Relaxed structures from a DFT study of these cases:
- RuO4 adsorbed on a full inhibitor layer of octylphosphonic acid (bound by OctPO3H2 + OH* → PC8H18O3* + H2O; 4.1 per nm²) on amorphous SiO2 with 4.1 OH per nm²
- RuO4 adsorbed on a full inhibitor layer of octylphosphonic acid (bound by OctPO3H2 + OH* → PC8H18O3* + H2O; 4.1 per nm²), less one molecule per cell, on amorphous SiO2 with 4.1 OH per nm²
- the reaction [C8H17O3P]H* + RuO4 → [C8H17O3P]ORuO2(OH)* at a full inhibitor layer of octylphosphonic acid (bound by OctPO3H2 + OH* → PC8H18O3* + H2O; 4.1 per nm²), less one molecule per cell, on amorphous SiO2 with 4.1 OH per nm²
- the reaction O-H* + RuO4 → O-RuO3(OH)* at a full inhibitor layer of octylphosphonic acid (bound by OctPO3H2 + OH* → PC8H18O3* + H2O; 4.1 per nm²), less one molecule per cell, on amorphous SiO2 with 4.1 OH per nm²

They can include metastable forms and reference structures, such as a clean host or a free molecule. Learned potentials proposed many of the starting structures, and made any amorphous part.

A slab (C40H97O70P5Si29), relaxed in r2SCAN+rVV10 with the first 34 atoms held:
241
Lattice="12.0481 0 0 -0.1842 12.0409 0 0 0 35" pbc="T T F"
H 6.495 8.504 6
H 1.397 2.37 6.221
H 5.891 4.253 6.189
H 11.44 11.547 6.236
O 0.269 11.591 6.618
O 0.771 2.226 6.933
O 8.161 3.645 7.092
H 10.633 4.226 7.212
Si 6.606 3.958 7.436
Si 6.571 8.685 7.449
Si 0.771 0.764 7.654
O 7.192 10.182 7.743
H 2.94 4.14 7.884
Si 9.444 3.98 8.027
O 5.941 2.668 8.147
O 7.549 7.546 8.092
O 5.076 8.57 8.086
O 2.237 0.405 8.21
O 6.488 5.182 8.481
O 9.145 0.083 8.704
O 11.695 0.874 8.784
O 9.067 5.368 8.81
O 3.884 10.753 8.875
O 9.703 2.679 8.951
Si 7.654 6.183 8.968
Si 7.948 10.878 9.001
Si 3.326 0.06 9.346
Si 10.2 1.178 9.301
Si 4.285 9.267 9.312
O 8.806 9.659 9.647
O 2.968 8.441 9.835
O 6.863 11.426 10.101
O 5.329 9.28 10.562
O 2.308 11.819 10.685
Si 3 4.289 9.325
O 2.961 5.882 9.477
O 4.471 1.169 9.665
Si 5.362 2.526 9.684
O 4.377 3.759 9.98
O 1.794 3.545 10.111
O 7.337 6.431 10.544
Si 2.83 7.025 10.578
O 10.28 1.08 10.909
O 6.477 2.646 10.889
Si 9.214 9.461 11.199
O 1.376 6.843 11.277
O 10.722 9.96 11.39
O 11.698 3.249 11.479
Si 1.266 3.302 11.626
O 4.125 7.021 11.57
O 8.994 7.968 11.746
Si 7.106 11.452 11.703
O 8.994 3.166 11.77
Si 10.416 2.369 11.895
Si 4.943 8.398 11.908
Si 7.649 7.082 11.992
Si 2 0.306 12.122
Si 7.565 2.453 12.09
O 8.248 10.4 12.083
O 7.815 0.858 12.152
O 1.948 1.935 12.212
O 0.311 11.834 12.261
O 6.389 8.007 12.506
O 1.63 4.59 12.559
Si 1.095 6.118 12.707
Si 11.439 10.599 12.681
O 5.849 11.083 12.661
O 3.896 9.215 12.846
O 7.905 6.062 13.204
O 11.602 6.145 13.248
O 0.251 9.36 13.262
O 2.701 11.604 13.269
O 10.702 1.885 13.399
O 7.252 2.808 13.673
O 1.856 7.138 13.735
O 10.368 11.257 13.705
Si 3.278 10.24 13.939
Si 1.068 8.449 14.318
Si 5.88 11.156 14.29
Si 10.392 0.674 14.418
O 4.072 4.682 14.433
O 6.256 0.643 14.663
H 3.165 4.425 14.731
Si 11.06 6.56 14.742
Si 7.897 6.351 14.839
O 9.531 6.95 14.797
O 7.087 10.177 14.807
O 8.852 0.919 14.888
Si 7.443 1.706 14.87
O 6.182 5.887 14.888
O 2.201 9.46 14.882
O 4.5 10.636 14.916
H 9.836 9.4 15.087
O -0.057 7.808 15.304
H 3.914 7.503 15.39
O 1.553 4.162 15.457
P 4.914 5.367 15.565
O 7.417 7.828 15.599
O 11.401 0.642 15.666
O 11.322 5.312 15.77
H 9.254 10.876 15.827
O 8.301 5.145 15.92
P 7.69 9.293 15.942
C 9.382 9.805 15.988
H 11.609 1.491 16.102
C 3.949 6.749 16.181
H 2.926 6.373 16.295
O 7.203 2.239 16.408
P 0.42 4.402 16.373
O 5.182 4.4 16.705
O 11.674 3.107 16.775
H 11.282 9.961 16.853
H 4.866 2.82 17.06
H 10.724 3.345 17.14
C 10.294 9.652 17.202
H 5.455 7.789 17.29
H 3.074 8.97 17.292
O 6.968 9.582 17.269
O 4.923 1.87 17.368
P 8.562 4.925 17.448
H 6.73 10.587 17.401
O 6.372 11.975 17.361
P 6.408 1.405 17.524
H 6.352 4.669 17.531
C 4.48 7.34 17.483
H 10.395 8.612 17.509
H 10.215 6.591 17.601
O 9.42 3.725 17.668
H 1.139 6.231 17.721
H 2.955 4.52 17.835
C 0.908 5.177 17.915
H 9.609 11.519 18.006
O 7.167 4.876 18.138
H 8.642 7.216 18.121
C 3.55 8.395 18.093
H 0.604 11.241 18.077
C 9.325 6.363 18.192
H 4.651 6.537 18.206
H 4.785 10.12 18.415
C 9.895 10.53 18.38
C 2.11 4.453 18.525
H 1.884 3.385 18.615
H 0.046 5.152 18.59
H 2.738 7.888 18.629
H 9.066 1.663 18.67
H 11.973 0.559 18.769
H 9.005 10.116 18.87
H 3.063 0.181 18.96
C 4.271 9.374 19.027
C 0.122 11.597 18.995
C 6.975 1.925 19.129
H 6.872 3.009 19.187
H 11.393 7.429 19.361
H 5.956 8.083 19.407
C 11.02 10.68 19.398
C 8.391 1.492 19.511
H 4.602 4.558 19.536
H 2.189 1.534 19.64
C 9.737 6.108 19.648
H 11.436 9.695 19.625
H 3.527 9.929 19.608
H 8.403 0.42 19.729
H 10.251 5.143 19.709
H 6.236 1.497 19.817
H 2.619 6.095 19.823
C 2.532 0.516 19.858
C 2.533 5.003 19.881
C 5.284 8.737 19.973
H 6.575 10.453 19.982
H 10.962 2.201 20.134
C 10.659 7.213 20.149
C 1.145 11.666 20.121
C 3.865 4.423 20.338
H 8.848 6.023 20.282
H 10.087 8.137 20.285
H 1.496 10.649 20.344
H 10.604 11.048 20.343
H 3.765 3.34 20.477
H 8.768 3.354 20.5
H 1.758 4.797 20.631
C 8.897 2.286 20.711
H 4.771 8.092 20.697
C 6.141 9.757 20.713
H 1.032 8.123 20.822
H 7.856 8.477 20.846
H 4.356 1.156 20.875
C 10.359 2.014 21.033
H 0.642 12.01 21.034
C 3.475 0.535 21.053
H 6.474 4.768 21.14
H 10.491 0.951 21.271
H 11.93 5.919 21.294
H 3.637 11.567 21.288
C 11.431 6.888 21.421
H 5.519 10.366 21.379
H 4.432 6.148 21.484
C 7.264 9.113 21.516
H 8.625 10.796 21.455
H 8.275 2.07 21.59
H 0.92 2.586 21.638
C 4.401 5.059 21.613
C 0.435 7.949 21.729
H 2.969 0.92 21.942
H 10.82 3.918 21.923
H -0.063 8.901 21.947
C 5.794 4.567 21.979
H 5.779 3.475 22.101
C 10.899 2.854 22.182
H 3.033 8.757 22.153
C 8.173 10.128 22.194
H 10.748 6.77 22.27
H 6.834 8.44 22.267
H 3.71 4.874 22.444
C 0.294 2.522 22.539
H 1.84 6.606 22.622
H 8.445 5.024 22.722
H 8.984 9.646 22.746
H 0.35 1.476 22.868
C 1.383 7.573 22.86
H 1.335 10.437 22.909
H 7.613 10.75 22.896
H 10.267 2.714 23.068
H 6.311 6.301 23.129
C 2.492 8.599 23.095
H 2.955 2.934 23.233
C 6.348 5.212 23.243
H 0.918 4.45 23.254
C 0.876 3.419 23.623
C 7.774 4.777 23.55
C 1.992 9.938 23.625
H 7.83 3.696 23.7
H 0.815 7.428 23.788
H 3.22 8.181 23.797
H 2.822 10.617 23.829
C 2.26 2.973 24.076
H 5.693 4.972 24.088
H 8.162 5.26 24.449
H 2.221 1.971 24.512
H 0.196 3.434 24.482
H 1.432 9.803 24.555
H 2.68 3.648 24.824

A slab (C40H97O70P5Si29), relaxed in r2SCAN+rVV10 with the first 34 atoms held:
241
Lattice="12.0481 0 0 -0.1842 12.0409 0 0 0 35" pbc="T T F"
H 6.495 8.504 6
H 1.397 2.37 6.221
H 5.891 4.253 6.189
H 11.44 11.547 6.236
O 0.269 11.591 6.618
O 0.771 2.226 6.933
O 8.161 3.645 7.092
H 10.633 4.226 7.212
Si 6.606 3.958 7.436
Si 6.571 8.685 7.449
Si 0.771 0.764 7.654
O 7.192 10.182 7.743
H 2.94 4.14 7.884
Si 9.444 3.98 8.027
O 5.941 2.668 8.147
O 7.549 7.546 8.092
O 5.076 8.57 8.086
O 2.237 0.405 8.21
O 6.488 5.182 8.481
O 9.145 0.083 8.704
O 11.695 0.874 8.784
O 9.067 5.368 8.81
O 3.884 10.753 8.875
O 9.703 2.679 8.951
Si 7.654 6.183 8.968
Si 7.948 10.878 9.001
Si 3.326 0.06 9.346
Si 10.2 1.178 9.301
Si 4.285 9.267 9.312
O 8.806 9.659 9.647
O 2.968 8.441 9.835
O 6.863 11.426 10.101
O 5.329 9.28 10.562
O 2.308 11.819 10.685
Si 3 4.29 9.324
O 2.969 5.883 9.471
O 4.472 1.168 9.665
Si 5.362 2.525 9.683
O 4.376 3.757 9.98
O 1.792 3.551 10.112
O 7.347 6.43 10.547
Si 2.83 7.023 10.574
O 10.281 1.08 10.91
O 6.477 2.647 10.886
Si 9.222 9.469 11.197
O 1.37 6.833 11.26
O 10.727 9.979 11.389
O 11.7 3.247 11.486
Si 1.268 3.303 11.628
O 4.125 7.019 11.568
O 9.005 7.976 11.742
Si 7.109 11.451 11.702
O 8.993 3.166 11.767
Si 10.415 2.369 11.898
Si 4.948 8.394 11.906
Si 7.663 7.087 11.994
Si 2.007 0.307 12.126
Si 7.563 2.455 12.088
O 8.255 10.405 12.081
O 7.81 0.859 12.155
O 1.956 1.937 12.21
O 0.317 11.84 12.286
O 6.394 8.001 12.503
O 1.629 4.593 12.561
Si 1.088 6.121 12.698
Si 11.429 10.613 12.694
O 5.856 11.063 12.657
O 3.898 9.209 12.843
O 7.946 6.085 13.214
O 11.603 6.144 13.257
O 0.224 9.368 13.283
O 2.719 11.606 13.266
O 10.69 1.889 13.404
O 7.249 2.818 13.668
O 1.848 7.159 13.706
O 10.346 11.267 13.709
Si 3.289 10.239 13.936
Si 1.065 8.458 14.319
Si 5.892 11.148 14.286
Si 10.377 0.682 14.429
O 4.162 4.588 14.418
O 6.253 0.643 14.628
H 3.245 4.355 14.7
Si 11.084 6.553 14.763
O 9.558 6.952 14.833
O 7.116 10.191 14.814
O 8.842 0.943 14.91
Si 7.425 1.716 14.866
O 6.214 5.907 14.874
Si 7.926 6.365 14.852
O 2.204 9.466 14.874
O 4.516 10.621 14.912
H 3.74 7.34 15.089
H 9.888 9.412 15.175
O -0.033 7.802 15.322
O 1.61 4.179 15.47
P 4.942 5.377 15.533
O 7.446 7.843 15.625
O 11.393 0.64 15.67
O 11.364 5.299 15.779
O 8.312 5.14 15.922
H 9.288 10.893 15.899
C 3.907 6.759 15.996
P 7.703 9.313 15.964
H 11.625 1.484 16.102
C 9.397 9.819 16.056
H 2.937 6.325 16.258
O 7.136 2.233 16.403
P 0.471 4.397 16.383
O 5.197 4.487 16.735
H 5.074 8.416 16.682
O 11.735 3.092 16.77
H 4.786 2.889 16.989
H 11.239 10.018 17.027
H 10.778 3.318 17.123
C 4.469 7.627 17.122
O 4.793 1.917 17.228
H 2.625 8.713 17.349
O 6.963 9.626 17.275
C 10.251 9.646 17.31
O 6.191 11.979 17.315
P 8.602 4.886 17.44
H 6.659 10.616 17.377
P 6.257 1.415 17.466
H 6.389 4.687 17.549
O 9.455 3.674 17.619
H 10.275 6.539 17.617
H 10.387 8.596 17.564
H 3.061 4.877 17.806
H 1.037 6.248 17.783
H 5.145 7.039 17.75
C 0.941 5.167 17.939
C 3.394 8.274 17.994
H 8.703 7.162 18.139
O 7.219 4.829 18.153
C 9.382 6.306 18.2
H 9.356 11.401 18.168
H 0.276 11.531 18.195
H 4.351 10.176 18.285
H 2.223 3.489 18.425
C 2.25 4.582 18.473
C 9.75 10.437 18.514
H 0.116 5.014 18.643
H 2.901 7.501 18.596
H 8.857 1.764 18.706
H 2.46 0.947 18.936
C 3.959 9.362 18.907
H 11.483 0.678 18.967
H 8.909 9.915 18.981
C 6.743 1.926 19.099
C 11.839 11.781 19.145
H 6.607 3.006 19.165
H 5.849 8.389 19.262
H 4.582 5.692 19.439
H 11.409 7.404 19.405
C 8.162 1.545 19.52
H 3.146 9.797 19.502
C 10.847 10.696 19.544
H 8.215 0.47 19.718
H 10.314 5.07 19.701
C 9.787 6.029 19.654
H 11.397 9.768 19.735
H 5.996 1.464 19.757
H 1.395 2.025 19.819
C 5.058 8.873 19.843
C 1.985 1.105 19.911
H 4.495 4.001 19.858
C 2.599 5.025 19.894
H 6.057 10.769 19.986
C 4.104 4.989 20.132
H 2.237 6.046 20.072
C 10.687 7.138 20.189
C 0.853 11.996 20.214
H 10.675 2.409 20.289
H 8.894 5.917 20.279
H 1.429 11.07 20.345
H 10.092 8.042 20.364
H 8.417 3.405 20.54
H 4.655 8.102 20.514
H 10.387 10.975 20.5
H 2.082 4.391 20.627
C 8.583 2.341 20.749
C 5.693 9.985 20.666
H 3.702 2.136 20.77
H 1.075 8.049 20.899
H 7.58 8.989 20.891
C 3.052 1.283 20.983
H 6.366 6.281 21.015
H 3.682 0.392 21.053
C 10.038 2.145 21.143
H 0.547 0.142 21.179
H -0.054 5.829 21.28
H 4.935 10.46 21.303
H 10.232 1.086 21.354
H 6.533 4.585 21.419
C 11.475 6.783 21.442
C 6.845 9.492 21.533
H 7.93 2.089 21.596
C 4.516 5.333 21.555
C 6.02 5.509 21.715
H 7.938 11.361 21.65
C 0.453 7.857 21.787
H 0.478 3.119 21.876
H 4.015 6.259 21.863
H 2.599 1.447 21.965
H -0.067 8.799 21.995
H 10.221 4.043 22.124
H 4.162 4.554 22.242
H 3.108 8.527 22.235
H 6.471 8.725 22.22
C 10.433 2.99 22.346
H 10.797 6.623 22.289
C 7.527 10.602 22.321
H 8.243 6.954 22.601
C 11.897 2.857 22.737
H 1.781 6.49 22.769
H 1.468 10.343 22.761
C 1.367 7.489 22.95
H 8.347 10.219 22.932
H 0.077 1.809 22.967
H 8.497 5.25 22.979
H 6.818 11.102 22.986
C 6.432 5.889 23.131
H 9.8 2.727 23.203
C 2.517 8.474 23.157
C 7.928 6.14 23.26
H 2.329 3.925 23.416
H 5.878 6.785 23.436
C 2.067 9.878 23.547
H -0.021 4.773 23.695
H 2.922 10.531 23.732
H 6.128 5.096 23.823
C 0.234 3.732 23.923
H 0.777 7.413 23.872
H 3.189 8.081 23.927
C 1.712 3.632 24.27
H 8.212 6.407 24.28
H 1.986 2.608 24.535
H 1.462 9.854 24.457
H 11.674 3.453 24.79
H 1.978 4.278 25.109

A slab (C40H97O70P5Si29), relaxed in r2SCAN+rVV10 with the first 34 atoms held:
241
Lattice="12.0481 0 0 -0.1842 12.0409 0 0 0 35" pbc="T T F"
H 6.495 8.504 6
H 1.397 2.37 6.221
H 5.891 4.253 6.189
H 11.44 11.547 6.236
O 0.269 11.591 6.618
O 0.771 2.226 6.933
O 8.161 3.645 7.092
H 10.633 4.226 7.212
Si 6.606 3.958 7.436
Si 6.571 8.685 7.449
Si 0.771 0.764 7.654
O 7.192 10.182 7.743
H 2.94 4.14 7.884
Si 9.444 3.98 8.027
O 5.941 2.668 8.147
O 7.549 7.546 8.092
O 5.076 8.57 8.086
O 2.237 0.405 8.21
O 6.488 5.182 8.481
O 9.145 0.083 8.704
O 11.695 0.874 8.784
O 9.067 5.368 8.81
O 3.884 10.753 8.875
O 9.703 2.679 8.951
Si 7.654 6.183 8.968
Si 7.948 10.878 9.001
Si 3.326 0.06 9.346
Si 10.2 1.178 9.301
Si 4.285 9.267 9.312
O 8.806 9.659 9.647
O 2.968 8.441 9.835
O 6.863 11.426 10.101
O 5.329 9.28 10.562
O 2.308 11.819 10.685
Si 2.986 4.29 9.328
O 2.927 5.881 9.486
O 4.469 1.172 9.666
Si 5.356 2.532 9.679
O 4.37 3.765 9.975
O 1.787 3.537 10.12
O 7.356 6.425 10.552
Si 2.825 7.028 10.589
O 10.288 1.076 10.909
O 6.479 2.661 10.875
Si 9.224 9.475 11.2
O 1.387 6.854 11.323
O 10.731 9.977 11.408
O 11.709 3.236 11.523
Si 1.279 3.3 11.643
O 4.138 7.013 11.556
O 9.006 7.982 11.741
Si 7.112 11.463 11.694
O 9.006 3.171 11.752
Si 10.417 2.357 11.906
Si 4.953 8.389 11.903
Si 7.671 7.086 11.999
Si 2.01 0.301 12.13
O 7.812 0.872 12.145
Si 7.572 2.47 12.069
O 8.258 10.419 12.078
O 1.965 1.93 12.22
O 0.319 11.836 12.309
O 6.399 7.999 12.503
O 1.651 4.591 12.569
O 5.838 11.086 12.621
Si 11.441 10.597 12.715
Si 1.126 6.119 12.756
O 3.901 9.201 12.839
O 7.963 6.097 13.231
O 11.644 6.136 13.334
O 0.268 9.358 13.277
O 2.732 11.601 13.264
O 10.655 1.855 13.412
O 7.263 2.844 13.647
O 1.89 7.15 13.773
O 10.356 11.227 13.75
Si 3.303 10.235 13.933
Si 5.88 11.195 14.244
Si 1.101 8.467 14.341
Si 10.336 0.653 14.441
O 4.047 4.919 14.505
O 6.187 0.699 14.569
O 7.163 10.302 14.747
Si 7.396 1.723 14.829
H 3.147 4.65 14.828
Si 11.1 6.601 14.813
O 9.576 7.016 14.827
O 8.788 0.902 14.89
O 6.268 5.88 14.92
Si 7.951 6.415 14.864
O 2.231 9.481 14.897
O 4.541 10.615 14.898
H 9.908 9.446 15.297
O 1.593 4.33 15.449
O -0.013 7.853 15.352
O 7.413 7.919 15.506
P 4.976 5.481 15.629
H 4.337 7.774 15.647
O 11.329 0.654 15.704
O 11.347 5.394 15.9
P 7.654 9.376 15.895
O 8.372 5.294 16.031
H 11.598 1.512 16.081
C 9.352 9.784 16.169
H 9.386 10.875 16.18
O 7.089 2.257 16.35
C 4.206 6.941 16.344
P 0.479 4.465 16.409
H 3.129 6.742 16.395
O 11.775 3.132 16.736
O 5.182 4.461 16.733
H 10.77 3.294 17.025
O 6.816 9.642 17.154
O 6.156 11.997 17.245
H 4.92 2.951 17.265
H 11.005 9.084 17.319
H 6.539 10.648 17.28
O 9.416 3.474 17.392
P 6.413 1.417 17.528
H 6.389 4.559 17.521
P 8.616 4.736 17.46
C 9.939 9.252 17.478
H 4.135 9.333 17.6
O 4.989 2.04 17.673
C 4.763 7.275 17.728
H 5.848 7.408 17.664
H 9.51 8.279 17.722
H 1.253 6.201 17.847
H 3.051 4.49 17.854
C 1.007 5.142 17.987
O 7.221 4.607 18.138
H 10.332 6.289 18.11
C 4.147 8.53 18.344
H 4.6 6.416 18.382
H 10.215 11.169 18.384
C 2.209 4.371 18.539
H 1.984 3.299 18.56
C 9.433 5.884 18.58
H 3.096 8.329 18.6
C 9.722 10.22 18.632
H 8.422 1.697 18.664
H 0.162 5.093 18.679
H 8.653 10.438 18.72
H 8.751 6.712 18.796
C 7.382 1.706 19
H 5.908 9.302 19.282
H 7.183 2.718 19.355
H 0.003 8.631 19.441
H 10.372 4.237 19.586
C 4.901 9.008 19.585
H 0.208 10.366 19.566
H 4.743 4.651 19.651
H 7.165 11.713 19.706
C 2.626 4.83 19.932
C 9.796 5.125 19.865
H 2.673 5.927 19.958
C 11.752 9.508 20.03
C 10.241 9.702 19.965
H 4.421 9.913 19.977
C 7.149 0.672 20.102
H 9.803 0.405 20.183
H 3.989 3.18 20.206
H 9.745 8.755 20.208
C 3.982 4.268 20.342
H 8.883 4.748 20.341
H 5.446 7.051 20.31
H 6.099 0.674 20.411
H 11.396 6.49 20.351
H 9.65 2.115 20.493
H 1.862 4.541 20.666
C 4.991 7.97 20.697
H 9.947 10.401 20.757
H 0.09 0.317 20.942
C 10.607 5.933 20.873
H 7.494 9.291 20.893
C 9.518 1.13 20.953
H 3.979 7.699 21.011
H 2.245 9.754 20.98
H 1.854 8.055 21.112
H 0.046 2.051 21.16
H 7.638 7.574 21.214
C 8.05 0.92 21.317
H 6.421 5.111 21.332
H 11.827 4.255 21.385
H 9.976 6.685 21.36
C 0.189 9.351 21.463
H 2.55 0.248 21.639
C 7.297 8.524 21.649
C 1.671 9.033 21.574
C 11.936 1.1 21.685
H 6.174 3.423 21.726
H 2.515 2 21.814
C 4.383 4.615 21.772
H 7.689 1.789 21.879
C 11.25 5.024 21.913
C 5.797 8.427 21.909
H 7.962 0.061 21.992
C 5.877 4.441 22.011
H 4.107 5.654 21.989
H 11.662 8.559 21.96
H -0.032 10.272 22.016
C 10.481 1.001 22.125
C 2.331 1.058 22.339
H 0.853 6.334 22.319
H 5.427 9.401 22.257
H 3.818 3.998 22.481
H 10.472 4.484 22.466
H 10.319 0.039 22.629
H 5.633 7.726 22.737
H 9.166 8.894 22.705
C 0.889 0.984 22.825
H 10.266 1.776 22.873
C 0.125 5.741 22.887
C 8.095 8.828 22.908
H 8.285 5.469 22.967
C 2.167 9.035 23.012
H 3.211 8.728 23.086
H 3.044 0.991 23.164
H 1.406 4.053 23.151
H 8.244 3.738 23.298
H 7.783 9.778 23.35
H 0.724 0.04 23.358
C 6.313 4.714 23.444
H 2.083 10.034 23.449
H 11.593 6.455 23.484
H 0.7 1.779 23.553
C 7.827 4.703 23.6
H 1.574 8.356 23.629
H 7.944 8.05 23.663
C 0.879 4.772 23.79
H 5.919 5.687 23.761
H 5.86 3.972 24.111
H 2.567 6.057 24.133
H 0.161 4.187 24.379
H 8.137 4.892 24.629
C 1.885 5.437 24.726
H 2.506 4.663 25.19
H 0.641 7.093 25.407
C 1.24 6.279 25.82
H 0.58 5.668 26.441
H 1.992 6.727 26.472

A slab (C40H97O74P5RuSi29), relaxed in r2SCAN+rVV10 with the first 34 atoms held:
246
Lattice="12.0481 0 0 -0.1842 12.0409 0 0 0 32.5" pbc="T T F"
H 6.495 8.504 6
H 1.397 2.37 6.221
H 5.891 4.253 6.189
H 11.44 11.547 6.236
O 0.269 11.591 6.618
O 0.771 2.226 6.933
O 8.161 3.645 7.092
H 10.633 4.226 7.212
Si 6.606 3.958 7.436
Si 6.571 8.685 7.449
Si 0.771 0.764 7.654
O 7.192 10.182 7.744
H 2.94 4.14 7.884
Si 9.444 3.98 8.027
O 5.941 2.668 8.148
O 7.549 7.546 8.092
O 5.076 8.57 8.086
O 2.237 0.405 8.21
O 6.488 5.182 8.481
O 9.145 0.083 8.704
O 11.695 0.874 8.784
O 9.067 5.368 8.81
O 3.884 10.753 8.875
O 9.703 2.679 8.951
Si 7.654 6.183 8.968
Si 7.948 10.878 9.001
Si 3.326 0.06 9.347
Si 10.2 1.178 9.301
Si 4.285 9.267 9.312
O 8.806 9.659 9.647
O 2.968 8.441 9.835
O 6.863 11.426 10.101
O 5.329 9.28 10.562
O 2.308 11.819 10.685
Si 2.968 4.286 9.327
O 2.915 5.879 9.475
O 4.472 1.171 9.667
Si 5.348 2.538 9.674
O 4.349 3.76 9.975
O 1.763 3.539 10.12
O 7.362 6.43 10.55
Si 2.827 7.024 10.58
O 10.282 1.074 10.914
O 6.485 2.702 10.851
Si 9.225 9.492 11.205
O 1.393 6.853 11.32
O 10.727 10.001 11.426
O 4.148 6.999 11.539
O 11.715 3.204 11.58
Si 1.286 3.291 11.654
O 9.005 8 11.747
Si 7.102 11.466 11.692
O 9.014 3.158 11.8
Si 10.417 2.327 11.947
Si 4.956 8.377 11.895
Si 7.679 7.089 11.996
Si 2.022 0.302 12.135
O 7.767 0.89 12.117
Si 7.552 2.487 12.059
O 8.271 10.449 12.083
O 1.998 1.931 12.218
O 0.325 11.849 12.311
O 6.4 7.991 12.502
O 1.663 4.59 12.565
O 5.837 11.068 12.621
Si 11.459 10.606 12.729
Si 1.137 6.117 12.752
O 3.894 9.18 12.826
O 7.982 6.084 13.211
O 11.651 6.141 13.317
O 0.294 9.36 13.258
O 2.748 11.586 13.256
O 10.647 1.808 13.458
O 7.182 2.855 13.624
O 1.898 7.15 13.769
O 10.417 11.216 13.824
Si 3.307 10.214 13.923
Si 5.859 11.19 14.243
Si 1.109 8.466 14.334
O 4.125 4.862 14.448
Si 10.219 0.629 14.472
O 6.059 0.708 14.549
O 8.632 0.819 14.731
H 3.202 4.646 14.746
O 7.162 10.319 14.747
Si 7.291 1.712 14.784
Si 7.976 6.393 14.845
Si 11.108 6.611 14.792
O 9.586 7.025 14.805
O 6.322 5.825 14.927
O 2.236 9.475 14.897
O 4.543 10.566 14.899
O 1.086 0.989 15.168
O -0.014 7.864 15.338
O 1.684 4.484 15.404
O 7.399 7.904 15.443
H 9.9 9.411 15.351
P 5.014 5.425 15.602
H 4.334 7.704 15.587
O 11.377 5.402 15.874
P 7.625 9.351 15.872
O 10.811 0.717 15.972
O 8.446 5.276 16.003
C 9.318 9.714 16.219
O 7.08 2.216 16.329
H 3.131 6.651 16.31
C 4.203 6.875 16.29
H 9.392 10.802 16.303
P 0.565 4.544 16.363
O 11.945 3.148 16.629
Ru 0.596 0.619 16.746
O 5.21 4.41 16.712
O 0.547 10.989 16.849
H 10.933 3.227 16.868
O 6.749 9.586 17.112
H 4.903 2.916 17.238
O 9.507 3.371 17.24
H 6.489 10.589 17.249
O 6.153 11.961 17.216
P 8.7 4.625 17.39
H 10.893 8.881 17.393
P 6.391 1.379 17.505
H 6.467 4.46 17.461
C 9.823 9.061 17.511
H 3.811 9.2 17.503
O 4.963 1.994 17.629
H 5.778 7.475 17.633
H 9.356 8.084 17.647
O 1.841 1.239 17.697
C 4.709 7.248 17.683
H 3.107 4.58 17.829
H 1.273 6.286 17.815
H 10.603 1.138 17.859
C 1.054 5.219 17.951
O 7.305 4.47 18.065
H 10.392 6.172 18.135
O 11.489 1.004 18.236
H 4.612 6.378 18.338
C 3.965 8.444 18.28
H 2.036 3.393 18.53
C 2.26 4.464 18.51
H 10.03 10.92 18.532
H 0.203 5.144 18.633
C 9.51 5.708 18.579
H 2.962 8.12 18.594
H 8.375 1.768 18.677
C 9.563 9.945 18.723
H 8.488 10.122 18.815
H 8.809 6.501 18.854
C 7.334 1.677 18.999
H 5.563 9.634 19.062
H 7.053 2.651 19.399
H 10.536 4.051 19.492
H -0.114 8.395 19.462
C 4.698 9.097 19.453
H 0.028 10.134 19.599
H 7.231 11.653 19.618
H 4.782 4.479 19.731
C 9.896 4.88 19.813
C 2.675 4.894 19.911
H 2.842 5.979 19.943
H 4.054 9.859 19.906
C 10.102 9.402 20.039
C 7.172 0.584 20.057
H 3.807 3.088 20.142
H 5.748 7.316 20.076
C 11.62 9.253 20.07
H 9.81 0.183 20.171
H 8.998 4.416 20.239
H 9.628 8.44 20.272
H 6.126 0.522 20.375
H 9.736 1.911 20.41
C 3.935 4.158 20.352
H 11.426 6.267 20.427
C 5.198 8.147 20.535
H 1.86 4.685 20.617
H 9.802 10.084 20.843
H 0.11 0.078 20.927
C 9.553 0.952 20.908
C 10.621 5.68 20.889
H 2.1 9.7 20.926
H 1.879 7.968 21.007
H 6.953 9.306 20.958
H 0.106 1.81 21.102
H 4.355 7.694 21.07
C 8.076 0.821 21.271
H 9.94 6.407 21.346
H 11.808 3.993 21.463
C 6.128 8.846 21.519
C 1.628 8.907 21.516
C 0.12 9.104 21.483
H 2.589 0.059 21.621
C 11.969 0.879 21.652
H 6.403 3.954 21.748
H 7.748 1.717 21.811
H 2.545 1.807 21.833
H 5.405 2.511 21.795
C 4.284 4.332 21.823
C 11.222 4.777 21.959
H 4.44 5.394 22.046
H 11.674 8.264 21.987
H 5.599 9.676 22.008
H 7.762 12.02 21.961
C 10.509 0.828 22.086
H 7.162 7.051 22.072
H -0.143 9.999 22.06
C 5.511 3.517 22.219
C 2.358 0.854 22.336
H 3.431 4.012 22.436
H 0.824 6.082 22.38
H 10.422 4.255 22.499
C 6.702 7.912 22.574
H 10.134 11.924 22.614
C 0.911 0.765 22.803
H 10.312 1.626 22.813
C 0.076 5.509 22.944
H 3.284 8.737 22.92
C 2.204 8.903 22.925
H 8.575 8.956 22.894
H 3.063 0.771 23.167
H 5.885 7.503 23.178
H 1.304 3.796 23.288
H 0.563 11.859 23.33
H 2.018 9.858 23.424
H 0.707 1.555 23.535
H 11.536 6.243 23.506
H 1.748 8.119 23.533
C 7.725 8.587 23.476
C 5.733 3.393 23.724
H 6.572 2.714 23.906
C 0.8 4.56 23.892
H 6.863 5.225 23.985
H 7.286 9.443 23.995
H 4.852 2.914 24.169
H 2.538 5.792 24.163
H 8.111 7.902 24.234
H 5.143 5.395 24.335
C 5.997 4.72 24.422
H 0.067 4.025 24.509
C 1.829 5.241 24.792
H 2.415 4.474 25.308
H 0.672 7.001 25.35
H 6.195 4.576 25.486
C 1.216 6.181 25.823
H 0.513 5.647 26.467
H 1.983 6.624 26.46
